Relaxed structures from a DFT study of these cases:
- a single Ir adatom on bare RuO2(110)
- a 2-atom Ir cluster on bare RuO2(110)
- a 3-atom Ir cluster on bare RuO2(110)
- a 4-atom Ir cluster on bare RuO2(110)
- a 5-atom Ir cluster on bare RuO2(110)
- a 6-atom Ir cluster on bare RuO2(110)

They can include metastable forms and reference structures, such as a clean host or a free molecule. Learned potentials proposed many of the starting structures, and made any amorphous part.

A slab (IrO72Ru36, net moment 3.2 μB), relaxed in PBEsol with the first 36 atoms held:
109
Lattice="11.253 0 0 -4.1649 10.4539 0 0 0 27.3" pbc="T T F"
O 0 0 2
O 8.684 1.742 2
O 6.114 3.484 2
O 3.544 5.227 2
O 0.975 6.969 2
O -1.595 8.711 2
O 2.367 0.725 3.229
Ru 4.342 0.871 3.229
Ru 9.968 0.871 3.229
O 6.316 1.017 3.229
O -0.202 2.467 3.229
Ru 1.772 2.613 3.229
Ru 7.399 2.613 3.229
O 3.747 2.759 3.229
O 8.481 4.21 3.229
Ru -0.797 4.356 3.229
Ru 4.829 4.356 3.229
O 1.177 4.502 3.229
O 5.912 5.952 3.229
Ru 2.259 6.098 3.229
Ru 7.886 6.098 3.229
O -1.393 6.244 3.229
O 3.342 7.694 3.229
Ru -0.31 7.84 3.229
Ru 5.316 7.84 3.229
O 7.291 7.986 3.229
O 0.772 9.437 3.229
Ru -2.88 9.582 3.229
Ru 2.747 9.582 3.229
O 4.721 9.728 3.229
O 0 0 4.457
O 8.684 1.742 4.457
O 6.114 3.484 4.457
O 3.544 5.227 4.457
O 0.975 6.969 4.457
O -1.595 8.711 4.457
O 4.342 0.871 5.105
O 1.77 2.605 5.108
O -0.804 4.35 5.108
O 7.886 6.098 5.105
O 5.323 7.846 5.108
O 2.749 9.59 5.108
Ru 5.63 0.013 6.313
Ru 3.054 1.728 6.312
O 4.144 3.333 6.35
Ru 0.485 3.481 6.312
Ru 9.159 5.219 6.313
O 5.526 5.371 6.35
Ru 6.613 6.977 6.312
Ru 4.034 8.714 6.312
O 1.973 0.125 6.39
O 6.71 1.617 6.391
Ru 8.682 1.743 6.402
O -0.603 1.876 6.376
Ru 6.103 3.492 6.41
O 8.069 3.622 6.39
O 1.574 5.087 6.365
Ru 3.556 5.218 6.364
O -1.006 6.825 6.352
Ru 0.962 6.977 6.366
O 2.945 7.109 6.365
O 7.702 8.574 6.39
Ru -1.585 8.704 6.41
O 0.375 8.863 6.352
O 5.122 10.32 6.375
Ru -4.163 10.453 6.401
O 4.342 0.871 7.54
O 1.773 2.597 7.518
O -0.812 4.35 7.518
O 7.886 6.098 7.54
O 5.331 7.846 7.518
O 2.746 9.598 7.518
O 0 0 8.328
O 8.683 1.743 8.328
O 3.653 5.153 8.31
O 0.871 7.04 8.315
O 6.075 3.51 8.376
O -1.557 8.686 8.376
Ru 2.263 6.096 9.154
O 1.163 4.48 9.326
O 3.357 7.715 9.326
Ru 4.342 0.871 9.404
Ru 1.773 2.608 9.38
Ru -0.802 4.354 9.38
Ru 7.886 6.098 9.404
Ru 5.322 7.842 9.381
Ru 2.746 9.588 9.381
O -0.181 2.499 9.543
O 4.699 9.697 9.543
O 2.382 0.743 9.555
Ru 9.968 0.871 9.622
O 6.302 0.999 9.556
Ru 7.387 2.621 9.62
O 3.723 2.733 9.612
O 8.493 4.23 9.555
O 5.928 5.984 9.612
O -1.409 6.212 9.613
O 7.279 7.966 9.555
O 0.796 9.464 9.613
Ru -2.869 9.575 9.62
Ru 4.835 4.352 9.727
Ru -0.318 7.846 9.73
O 0 0 10.695
O 8.683 1.742 10.695
O 6.133 3.471 10.769
O -1.617 8.726 10.77
O 3.701 5.119 11.241
O 0.807 7.082 11.239
Ir 2.254 6.101 11.62

A slab (IrO72Ru36, net moment 5 μB), relaxed in PBEsol with the first 36 atoms held:
109
Lattice="11.253 0 0 -4.1649 10.4539 0 0 0 27.3" pbc="T T F"
O 0 0 2
O 8.684 1.742 2
O 6.114 3.484 2
O 3.544 5.227 2
O 0.975 6.969 2
O -1.595 8.711 2
O 2.367 0.725 3.229
Ru 4.342 0.871 3.229
Ru 9.968 0.871 3.229
O 6.316 1.017 3.229
O -0.202 2.467 3.229
Ru 1.772 2.613 3.229
Ru 7.399 2.613 3.229
O 3.747 2.759 3.229
O 8.481 4.21 3.229
Ru -0.797 4.356 3.229
Ru 4.829 4.356 3.229
O 1.177 4.502 3.229
O 5.912 5.952 3.229
Ru 2.259 6.098 3.229
Ru 7.886 6.098 3.229
O -1.393 6.244 3.229
O 3.342 7.694 3.229
Ru -0.31 7.84 3.229
Ru 5.316 7.84 3.229
O 7.291 7.986 3.229
O 0.772 9.437 3.229
Ru -2.88 9.582 3.229
Ru 2.747 9.582 3.229
O 4.721 9.728 3.229
O 0 0 4.457
O 8.684 1.742 4.457
O 6.114 3.484 4.457
O 3.544 5.227 4.457
O 0.975 6.969 4.457
O -1.595 8.711 4.457
O 4.342 0.871 5.104
O 1.77 2.605 5.106
O -0.804 4.351 5.106
O 7.886 6.098 5.104
O 5.323 7.846 5.106
O 2.749 9.591 5.106
Ru 5.63 0.013 6.311
Ru 3.054 1.729 6.311
Ru 0.484 3.479 6.31
Ru 9.16 5.219 6.311
Ru 6.612 6.977 6.311
Ru 4.035 8.716 6.31
O 1.975 0.124 6.389
O 6.709 1.618 6.389
Ru 8.681 1.744 6.403
O -0.604 1.875 6.375
O 4.143 3.335 6.351
Ru 6.103 3.492 6.414
O 8.068 3.623 6.389
O 1.573 5.085 6.36
Ru 3.552 5.222 6.366
O 5.523 5.37 6.351
O -1.004 6.825 6.353
Ru 0.967 6.974 6.367
O 2.946 7.111 6.36
O 7.704 8.573 6.389
Ru -1.584 8.704 6.414
O 0.376 8.86 6.353
O 5.122 10.32 6.375
Ru -4.162 10.452 6.403
O 4.342 0.871 7.536
O 1.771 2.598 7.516
O -0.812 4.349 7.516
O 7.886 6.098 7.536
O 5.331 7.847 7.516
O 2.747 9.598 7.516
O 8.678 1.746 8.327
O 3.634 5.166 8.304
O 0.89 7.027 8.309
O -4.16 10.451 8.327
O 6.073 3.513 8.379
O -1.554 8.684 8.379
Ru 2.263 6.095 9.189
O 1.161 4.477 9.339
O 3.359 7.718 9.338
Ru 4.342 0.871 9.4
Ru 1.771 2.606 9.38
Ru -0.803 4.352 9.38
Ru 7.886 6.098 9.401
Ru 5.323 7.844 9.38
Ru 2.748 9.589 9.38
O -0.182 2.498 9.537
O 4.7 9.698 9.537
O 2.381 0.743 9.554
Ru 9.968 0.871 9.618
O 6.303 0.999 9.555
Ru 7.384 2.624 9.624
O 3.722 2.733 9.607
O 8.493 4.229 9.555
O 5.926 5.985 9.607
O -1.407 6.211 9.608
O 7.279 7.967 9.554
O 0.797 9.462 9.608
Ru -2.865 9.572 9.624
Ru 4.825 4.358 9.723
Ru -0.308 7.838 9.726
O 8.68 1.745 10.694
O -4.162 10.452 10.693
O 6.127 3.476 10.766
O -1.61 8.721 10.767
O 3.694 5.126 11.239
O 0.815 7.078 11.238
Ir 2.253 6.101 11.653

A slab (IrO72Ru36, net moment 1.7 μB), relaxed in PBEsol with the first 36 atoms held:
109
Lattice="11.253 0 0 -4.1649 10.4539 0 0 0 27.3" pbc="T T F"
O 0 0 2
O 8.684 1.742 2
O 6.114 3.484 2
O 3.544 5.227 2
O 0.975 6.969 2
O -1.595 8.711 2
O 2.367 0.725 3.229
Ru 4.342 0.871 3.229
Ru 9.968 0.871 3.229
O 6.316 1.017 3.229
O -0.202 2.467 3.229
Ru 1.772 2.613 3.229
Ru 7.399 2.613 3.229
O 3.747 2.759 3.229
O 8.481 4.21 3.229
Ru -0.797 4.356 3.229
Ru 4.829 4.356 3.229
O 1.177 4.502 3.229
O 5.912 5.952 3.229
Ru 2.259 6.098 3.229
Ru 7.886 6.098 3.229
O -1.393 6.244 3.229
O 3.342 7.694 3.229
Ru -0.31 7.84 3.229
Ru 5.316 7.84 3.229
O 7.291 7.986 3.229
O 0.772 9.437 3.229
Ru -2.88 9.582 3.229
Ru 2.747 9.582 3.229
O 4.721 9.728 3.229
O 0 0 4.457
O 8.684 1.742 4.457
O 6.114 3.484 4.457
O 3.544 5.227 4.457
O 0.975 6.969 4.457
O -1.595 8.711 4.457
O 4.343 0.868 5.107
O 1.769 2.613 5.107
O -0.797 4.356 5.102
O 7.889 6.098 5.107
O 5.315 7.843 5.107
O 2.747 9.582 5.102
Ru 5.64 0.007 6.308
Ru 3.053 1.736 6.312
O -0.612 1.902 6.348
Ru 0.489 3.5 6.308
Ru 9.169 5.212 6.308
O -0.982 6.809 6.348
Ru 6.606 6.976 6.312
Ru 4.018 8.704 6.308
O 0.399 8.847 6.348
O 5.094 10.318 6.348
Ru 11.216 0.025 6.372
O 1.966 0.132 6.396
O 6.719 1.609 6.38
Ru 8.68 1.745 6.419
O 4.144 3.346 6.365
Ru 6.11 3.487 6.398
O 8.08 3.616 6.38
O 1.579 5.095 6.38
Ru 3.548 5.224 6.398
O 5.514 5.365 6.365
Ru 0.979 6.966 6.419
O 2.939 7.102 6.38
O 7.693 8.579 6.395
Ru -1.557 8.686 6.372
O 4.365 0.874 7.51
O 1.766 2.636 7.51
O -0.797 4.356 7.543
O 7.892 6.076 7.51
O 5.294 7.837 7.51
O 2.747 9.582 7.543
O 6.109 3.488 8.316
O 3.549 5.223 8.316
O 11.047 0.14 8.363
O 8.683 1.743 8.367
O 0.975 6.969 8.367
O -1.388 8.571 8.362
Ru -2.879 9.582 8.948
O 2.377 0.74 9.204
O 7.281 7.971 9.205
Ru 4.339 0.862 9.372
Ru 1.765 2.608 9.372
Ru -0.798 4.356 9.409
Ru 7.893 6.103 9.372
Ru 5.319 7.849 9.372
Ru 2.747 9.582 9.409
O 3.719 2.717 9.539
O 5.94 5.994 9.539
O 6.296 0.998 9.561
O -0.186 2.501 9.636
Ru 7.387 2.621 9.618
O 8.491 4.235 9.561
Ru 4.829 4.356 9.614
O 1.168 4.476 9.561
Ru 2.271 6.09 9.618
O -1.409 6.21 9.636
O 3.362 7.713 9.561
O 0.797 9.464 9.636
O 4.696 9.701 9.636
Ru 9.928 0.898 9.785
Ru -0.271 7.813 9.785
O 6.104 3.491 10.698
O 3.554 5.22 10.699
O 8.624 1.782 10.776
O 1.033 6.929 10.775
O 11.018 0.159 11.222
O -1.36 8.552 11.223
Ir -2.88 9.583 11.273

A slab (IrO72Ru36, net moment 8.7 μB), relaxed in r2SCAN+rVV10 with the first 36 atoms held:
109
Lattice="11.253 0 0 -4.1649 10.4539 0 0 0 27.3" pbc="T T F"
O 0 0 2
O 8.684 1.742 2
O 6.114 3.484 2
O 3.544 5.227 2
O 0.975 6.969 2
O -1.595 8.711 2
O 2.367 0.725 3.229
Ru 4.342 0.871 3.229
Ru 9.968 0.871 3.229
O 6.316 1.017 3.229
O -0.202 2.467 3.229
Ru 1.772 2.613 3.229
Ru 7.399 2.613 3.229
O 3.747 2.759 3.229
O 8.481 4.21 3.229
Ru -0.797 4.356 3.229
Ru 4.829 4.356 3.229
O 1.177 4.502 3.229
O 5.912 5.952 3.229
Ru 2.259 6.098 3.229
Ru 7.886 6.098 3.229
O -1.393 6.244 3.229
O 3.342 7.694 3.229
Ru -0.31 7.84 3.229
Ru 5.316 7.84 3.229
O 7.291 7.986 3.229
O 0.772 9.437 3.229
Ru -2.88 9.582 3.229
Ru 2.747 9.582 3.229
O 4.721 9.728 3.229
O 0 0 4.457
O 8.684 1.742 4.457
O 6.114 3.484 4.457
O 3.544 5.227 4.457
O 0.975 6.969 4.457
O -1.595 8.711 4.457
O 4.342 0.871 5.1
O 1.772 2.607 5.102
O -0.803 4.353 5.102
O 7.886 6.098 5.1
O 5.322 7.843 5.102
O 2.747 9.588 5.102
Ru 5.628 0.009 6.327
Ru 3.056 1.733 6.326
Ru 0.487 3.483 6.324
Ru 9.163 5.223 6.327
Ru 6.61 6.974 6.326
Ru 4.032 8.713 6.324
Ru 0 0 6.418
O 1.979 0.138 6.397
O 6.705 1.604 6.397
Ru 8.684 1.742 6.418
O -0.596 1.887 6.377
O 4.142 3.328 6.364
Ru 6.105 3.49 6.435
O 8.08 3.631 6.397
O 1.571 5.082 6.374
Ru 3.552 5.221 6.38
O 5.53 5.375 6.364
O -1.01 6.821 6.366
Ru 0.967 6.974 6.382
O 2.948 7.113 6.374
O 7.692 8.565 6.397
Ru -1.586 8.706 6.436
O 0.378 8.868 6.366
O 5.115 10.309 6.377
O 4.342 0.871 7.577
O 1.773 2.601 7.555
O -0.809 4.352 7.556
O 7.886 6.098 7.577
O 5.328 7.844 7.555
O 2.745 9.594 7.556
O 11.247 0.004 8.347
O 8.689 1.739 8.347
O 3.616 5.178 8.312
O 0.905 7.016 8.317
O 6.088 3.502 8.402
O -1.569 8.694 8.402
Ru 2.262 6.096 9.265
Ru 4.342 0.871 9.434
Ru 1.777 2.608 9.408
Ru -0.804 4.358 9.408
O 1.174 4.496 9.399
Ru 7.886 6.098 9.434
O 3.346 7.699 9.399
Ru 5.323 7.838 9.408
Ru 2.742 9.588 9.408
O 2.378 0.746 9.626
O 6.305 0.996 9.625
O -0.182 2.498 9.627
O 8.497 4.228 9.625
O 7.275 7.968 9.626
O 4.7 9.698 9.627
Ru 9.968 0.871 9.679
Ru 7.406 2.608 9.69
O 3.733 2.744 9.659
Ru 4.834 4.352 9.735
O 5.921 5.97 9.659
O -1.402 6.226 9.661
Ru -0.317 7.845 9.74
O 0.785 9.453 9.661
Ru -2.888 9.588 9.69
O 11.239 0.009 10.811
O 8.697 1.733 10.81
O 6.16 3.454 10.817
O -1.643 8.744 10.819
O 3.68 5.135 11.276
O 0.822 7.073 11.282
Ir 2.251 6.104 11.761

A slab (IrO72Ru36, net moment 5.4 μB), relaxed in RPBE with the first 36 atoms held:
109
Lattice="11.253 0 0 -4.1649 10.4539 0 0 0 27.3" pbc="T T F"
O 0 0 2
O 8.684 1.742 2
O 6.114 3.484 2
O 3.544 5.227 2
O 0.975 6.969 2
O -1.595 8.711 2
O 2.367 0.725 3.229
Ru 4.342 0.871 3.229
Ru 9.968 0.871 3.229
O 6.316 1.017 3.229
O -0.202 2.467 3.229
Ru 1.772 2.613 3.229
Ru 7.399 2.613 3.229
O 3.747 2.759 3.229
O 8.481 4.21 3.229
Ru -0.797 4.356 3.229
Ru 4.829 4.356 3.229
O 1.177 4.502 3.229
O 5.912 5.952 3.229
Ru 2.259 6.098 3.229
Ru 7.886 6.098 3.229
O -1.393 6.244 3.229
O 3.342 7.694 3.229
Ru -0.31 7.84 3.229
Ru 5.316 7.84 3.229
O 7.291 7.986 3.229
O 0.772 9.437 3.229
Ru -2.88 9.582 3.229
Ru 2.747 9.582 3.229
O 4.721 9.728 3.229
O 0 0 4.457
O 8.684 1.742 4.457
O 6.114 3.484 4.457
O 3.544 5.227 4.457
O 0.975 6.969 4.457
O -1.595 8.711 4.457
O 4.342 0.871 5.145
O 1.77 2.606 5.147
O -0.803 4.351 5.147
O 7.886 6.098 5.145
O 5.322 7.845 5.147
O 2.749 9.589 5.147
Ru 5.63 0.011 6.392
Ru 3.053 1.731 6.392
O 4.139 3.336 6.424
Ru 0.486 3.483 6.39
O 1.575 5.088 6.428
Ru 3.55 5.223 6.428
Ru 9.162 5.219 6.392
O 5.521 5.374 6.424
O -1.002 6.822 6.425
Ru 0.969 6.973 6.43
Ru 6.61 6.977 6.392
O 2.944 7.108 6.428
Ru 4.032 8.713 6.39
O 0.38 8.859 6.425
O 1.977 0.127 6.465
O 6.707 1.615 6.465
Ru 8.681 1.744 6.486
O -0.601 1.879 6.451
Ru 6.1 3.494 6.494
O 8.07 3.625 6.465
O 7.702 8.571 6.465
Ru -1.581 8.702 6.495
O 5.12 10.316 6.451
Ru -4.162 10.452 6.485
O 1.774 2.604 7.647
O -0.807 4.354 7.647
O 5.325 7.842 7.647
O 2.745 9.592 7.647
O 4.342 0.871 7.664
O 7.886 6.098 7.664
O 3.59 5.196 8.412
O 0.931 6.998 8.416
O 8.676 1.747 8.453
O 6.062 3.52 8.512
O -1.543 8.677 8.512
O -4.158 10.449 8.453
Ru 1.77 2.605 9.541
Ru -0.804 4.351 9.542
Ru 2.262 6.096 9.452
Ru 5.323 7.845 9.542
Ru 2.748 9.59 9.542
Ru 4.342 0.871 9.559
O 1.166 4.484 9.563
Ru 7.886 6.098 9.559
O 3.354 7.711 9.563
O 2.382 0.738 9.733
O 6.302 1.004 9.733
O -0.185 2.493 9.718
O 8.488 4.228 9.733
O 7.284 7.968 9.733
O 4.704 9.703 9.718
Ru 9.968 0.871 9.8
Ru 7.376 2.629 9.809
O 3.716 2.741 9.794
O 5.917 5.987 9.794
O -1.398 6.209 9.796
O 0.802 9.454 9.796
Ru -2.857 9.567 9.809
Ru 4.807 4.37 9.907
Ru -0.289 7.826 9.911
O 8.678 1.746 10.913
O -4.16 10.451 10.913
O 6.118 3.481 10.981
O -1.601 8.716 10.982
O 3.691 5.128 11.557
O 0.816 7.078 11.559
Ir 2.253 6.103 12.005

A slab (Ir2O72Ru36, net moment 3.3 μB), relaxed in PBEsol with the first 36 atoms held:
110
Lattice="11.253 0 0 -4.1649 10.4539 0 0 0 27.3" pbc="T T F"
O 0 0 2
O 8.684 1.742 2
O 6.114 3.484 2
O 3.544 5.227 2
O 0.975 6.969 2
O -1.595 8.711 2
O 2.367 0.725 3.229
Ru 4.342 0.871 3.229
Ru 9.968 0.871 3.229
O 6.316 1.017 3.229
O -0.202 2.467 3.229
Ru 1.772 2.613 3.229
Ru 7.399 2.613 3.229
O 3.747 2.759 3.229
O 8.481 4.21 3.229
Ru -0.797 4.356 3.229
Ru 4.829 4.356 3.229
O 1.177 4.502 3.229
O 5.912 5.952 3.229
Ru 2.259 6.098 3.229
Ru 7.886 6.098 3.229
O -1.393 6.244 3.229
O 3.342 7.694 3.229
Ru -0.31 7.84 3.229
Ru 5.316 7.84 3.229
O 7.291 7.986 3.229
O 0.772 9.437 3.229
Ru -2.88 9.582 3.229
Ru 2.747 9.582 3.229
O 4.721 9.728 3.229
O 0 0 4.457
O 8.684 1.742 4.457
O 6.114 3.484 4.457
O 3.544 5.227 4.457
O 0.975 6.969 4.457
O -1.595 8.711 4.457
O 4.332 0.859 5.11
O 1.766 2.594 5.108
O -0.802 4.333 5.104
O 7.87 6.08 5.11
O 5.304 7.823 5.116
O 2.736 9.572 5.109
Ru 3.048 1.726 6.32
Ru 0.484 3.469 6.309
Ru 9.159 5.22 6.307
O -1 6.821 6.337
Ru 6.593 6.957 6.329
O 7.681 8.564 6.346
Ru 4.03 8.697 6.322
O 5.11 10.304 6.345
Ru 1.453 10.445 6.316
O 1.957 0.122 6.388
O 6.7 1.597 6.363
Ru 8.668 1.727 6.399
O -0.615 1.865 6.391
O 4.131 3.333 6.365
Ru 6.094 3.476 6.4
O 8.066 3.614 6.402
O 1.566 5.076 6.354
Ru 3.532 5.214 6.402
O 5.5 5.354 6.376
Ru 0.962 6.955 6.393
O 2.937 7.095 6.4
Ru -1.607 8.698 6.391
O 0.363 8.836 6.386
Ru 7.076 10.439 6.393
O 4.335 0.864 7.543
O 1.768 2.6 7.54
O -0.795 4.353 7.507
O 7.955 6.141 7.531
O 2.746 9.586 7.529
O 5.339 7.9 7.551
O 8.64 1.621 8.323
O 6.051 3.393 8.347
O 3.445 5.164 8.335
O 0.878 6.919 8.318
O -1.648 8.654 8.31
O 7.045 10.387 8.312
O 5.903 5.878 8.955
Ru 4.303 0.826 9.405
Ru 1.747 2.546 9.405
O 8.495 4.134 9.431
Ru -0.825 4.287 9.364
Ru 2.698 9.526 9.388
O 2.344 0.682 9.533
O -0.216 2.424 9.506
Ru 4.794 4.341 9.541
Ru 7.811 6.017 9.487
O 3.26 7.668 9.476
Ru 5.264 7.709 9.52
O 0.737 9.415 9.521
Ru 9.936 0.781 9.621
O 6.264 0.944 9.613
Ru 7.403 2.543 9.588
O 3.715 2.707 9.627
O 1.119 4.408 9.569
O -1.461 6.141 9.619
Ru 2.153 6.061 9.585
Ru -0.387 7.789 9.615
O 7.236 7.897 9.592
Ru -2.935 9.505 9.601
O 4.662 9.585 9.67
O 8.69 1.709 10.689
O 0.91 6.949 10.683
O -1.639 8.668 10.709
O 7.067 10.411 10.704
O 6.239 3.639 10.833
O 3.343 5.186 10.924
Ir 4.881 6.204 11.369
Ir 6.999 5.225 11.611

A slab (Ir2O72Ru36, net moment 1.9 μB), relaxed in PBEsol with the first 36 atoms held:
110
Lattice="11.253 0 0 -4.1649 10.4539 0 0 0 27.3" pbc="T T F"
O 0 0 2
O 8.684 1.742 2
O 6.114 3.484 2
O 3.544 5.227 2
O 0.975 6.969 2
O -1.595 8.711 2
O 2.367 0.725 3.229
Ru 4.342 0.871 3.229
Ru 9.968 0.871 3.229
O 6.316 1.017 3.229
O -0.202 2.467 3.229
Ru 1.772 2.613 3.229
Ru 7.399 2.613 3.229
O 3.747 2.759 3.229
O 8.481 4.21 3.229
Ru -0.797 4.356 3.229
Ru 4.829 4.356 3.229
O 1.177 4.502 3.229
O 5.912 5.952 3.229
Ru 2.259 6.098 3.229
Ru 7.886 6.098 3.229
O -1.393 6.244 3.229
O 3.342 7.694 3.229
Ru -0.31 7.84 3.229
Ru 5.316 7.84 3.229
O 7.291 7.986 3.229
O 0.772 9.437 3.229
Ru -2.88 9.582 3.229
Ru 2.747 9.582 3.229
O 4.721 9.728 3.229
O 0 0 4.457
O 8.684 1.742 4.457
O 6.114 3.484 4.457
O 3.544 5.227 4.457
O 0.975 6.969 4.457
O -1.595 8.711 4.457
O 4.349 0.888 5.11
O 1.782 2.631 5.11
O -0.784 4.371 5.11
O 7.899 6.112 5.11
O 5.326 7.858 5.116
O 2.76 9.598 5.116
Ru 5.641 0.003 6.32
O 1.978 0.152 6.345
Ru 3.063 1.756 6.315
Ru 0.496 3.498 6.321
O 8.093 3.636 6.345
Ru -2.072 5.237 6.315
O 5.521 5.375 6.347
Ru 6.599 6.983 6.32
Ru 4.039 8.722 6.335
O 0.381 8.86 6.347
Ru 0.009 0.013 6.389
O 6.726 1.613 6.395
Ru 8.693 1.755 6.389
O -0.59 1.895 6.356
O 4.159 3.36 6.394
Ru 6.128 3.499 6.399
O 1.586 5.104 6.391
Ru 3.554 5.24 6.395
O -0.987 6.849 6.394
Ru 0.983 6.983 6.395
O 2.95 7.117 6.354
O 7.693 8.587 6.395
Ru -1.587 8.73 6.399
O 5.126 10.326 6.376
O 4.338 0.868 7.525
O 1.774 2.622 7.543
O -0.79 4.361 7.543
O 7.884 6.093 7.525
O 5.3 7.783 7.554
O 2.699 9.546 7.554
O 0.091 0.07 8.303
O 8.715 1.853 8.303
O 6.156 3.59 8.329
O 3.586 5.285 8.316
O 1.014 7.029 8.316
O -1.513 8.789 8.329
O 4.777 9.811 9.081
Ru 4.361 0.924 9.386
Ru 1.805 2.674 9.408
Ru -0.753 4.409 9.408
Ru 7.928 6.135 9.386
Ru 10.013 0.937 9.49
O 6.299 1.073 9.466
O 3.761 2.789 9.521
O 1.204 4.542 9.528
O -1.37 6.268 9.521
Ru 5.357 7.944 9.519
O 7.349 7.991 9.466
Ru 2.828 9.658 9.52
O 2.399 0.802 9.613
O -0.156 2.535 9.61
Ru 7.404 2.667 9.588
O 8.541 4.267 9.613
Ru 4.859 4.432 9.621
O 5.97 6.059 9.644
Ru 2.309 6.171 9.601
O 3.394 7.771 9.593
Ru -0.251 7.896 9.621
O 0.851 9.53 9.644
Ru -2.831 9.607 9.588
O 6.107 3.499 10.682
O 3.562 5.264 10.707
O 1.003 7 10.707
O -1.58 8.71 10.683
O 8.607 1.564 10.829
O 6.95 10.316 10.829
Ir 5.72 9.08 11.615
Ir 3.751 10.417 11.614

A slab (Ir2O72Ru36, net moment 4.3 μB), relaxed in PBEsol with the first 36 atoms held:
110
Lattice="11.253 0 0 -4.1649 10.4539 0 0 0 27.3" pbc="T T F"
O 0 0 2
O 8.684 1.742 2
O 6.114 3.484 2
O 3.544 5.227 2
O 0.975 6.969 2
O -1.595 8.711 2
O 2.367 0.725 3.229
Ru 4.342 0.871 3.229
Ru 9.968 0.871 3.229
O 6.316 1.017 3.229
O -0.202 2.467 3.229
Ru 1.772 2.613 3.229
Ru 7.399 2.613 3.229
O 3.747 2.759 3.229
O 8.481 4.21 3.229
Ru -0.797 4.356 3.229
Ru 4.829 4.356 3.229
O 1.177 4.502 3.229
O 5.912 5.952 3.229
Ru 2.259 6.098 3.229
Ru 7.886 6.098 3.229
O -1.393 6.244 3.229
O 3.342 7.694 3.229
Ru -0.31 7.84 3.229
Ru 5.316 7.84 3.229
O 7.291 7.986 3.229
O 0.772 9.437 3.229
Ru -2.88 9.582 3.229
Ru 2.747 9.582 3.229
O 4.721 9.728 3.229
O 0 0 4.457
O 8.684 1.742 4.457
O 6.114 3.484 4.457
O 3.544 5.227 4.457
O 0.975 6.969 4.457
O -1.595 8.711 4.457
O 4.341 0.872 5.109
O 1.772 2.613 5.108
O -0.797 4.355 5.109
O 7.885 6.098 5.109
O 5.316 7.84 5.108
O 2.748 9.582 5.109
Ru 5.628 0.001 6.314
Ru 3.057 1.743 6.315
Ru 0.488 3.483 6.315
Ru -2.083 5.226 6.314
Ru 6.6 6.969 6.315
Ru 4.033 8.711 6.315
O 1.97 0.135 6.374
O 6.716 1.606 6.369
Ru 8.684 1.742 6.396
O -0.599 1.877 6.378
O 4.144 3.35 6.377
Ru 6.114 3.484 6.396
O 8.082 3.621 6.369
O 1.574 5.091 6.375
Ru 3.541 5.229 6.399
O 5.51 5.364 6.378
O -0.994 6.831 6.375
Ru 0.973 6.97 6.393
O 2.941 7.107 6.375
O 7.692 8.573 6.375
Ru -1.593 8.71 6.393
O 0.374 8.849 6.375
O 5.123 10.316 6.378
Ru -4.161 10.451 6.399
O 4.342 0.872 7.528
O 1.772 2.613 7.532
O -0.797 4.354 7.528
O 7.885 6.097 7.528
O 5.316 7.84 7.532
O 2.748 9.583 7.528
O 11.248 0.003 8.342
O 8.682 1.743 8.318
O 6.116 3.483 8.318
O 3.549 5.223 8.342
O 0.991 6.958 8.328
O -1.611 8.722 8.328
Ru 4.341 0.869 9.392
Ru 1.772 2.613 9.397
Ru -0.796 4.357 9.392
Ru 7.887 6.099 9.392
Ru 5.316 7.84 9.397
Ru 2.746 9.581 9.392
O 2.376 0.745 9.546
O 6.298 0.99 9.544
O 8.499 4.237 9.544
O 1.168 4.482 9.546
O -1.409 6.22 9.507
O 3.357 7.71 9.546
Ru -0.31 7.84 9.537
O 7.275 7.971 9.546
O 0.789 9.461 9.506
Ru 9.95 0.883 9.626
O -0.187 2.498 9.556
Ru 7.398 2.614 9.615
O 3.731 2.728 9.556
Ru 4.847 4.343 9.627
O 5.934 5.978 9.556
Ru 2.294 6.074 9.598
Ru -2.914 9.606 9.598
O 4.698 9.703 9.556
O 11.229 0.016 10.696
O 8.677 1.747 10.716
O 6.12 3.48 10.717
O 3.569 5.21 10.696
O 0.963 6.977 10.841
O -1.584 8.704 10.841
Ir -0.309 7.842 12.006
Ir -0.304 7.848 14.176
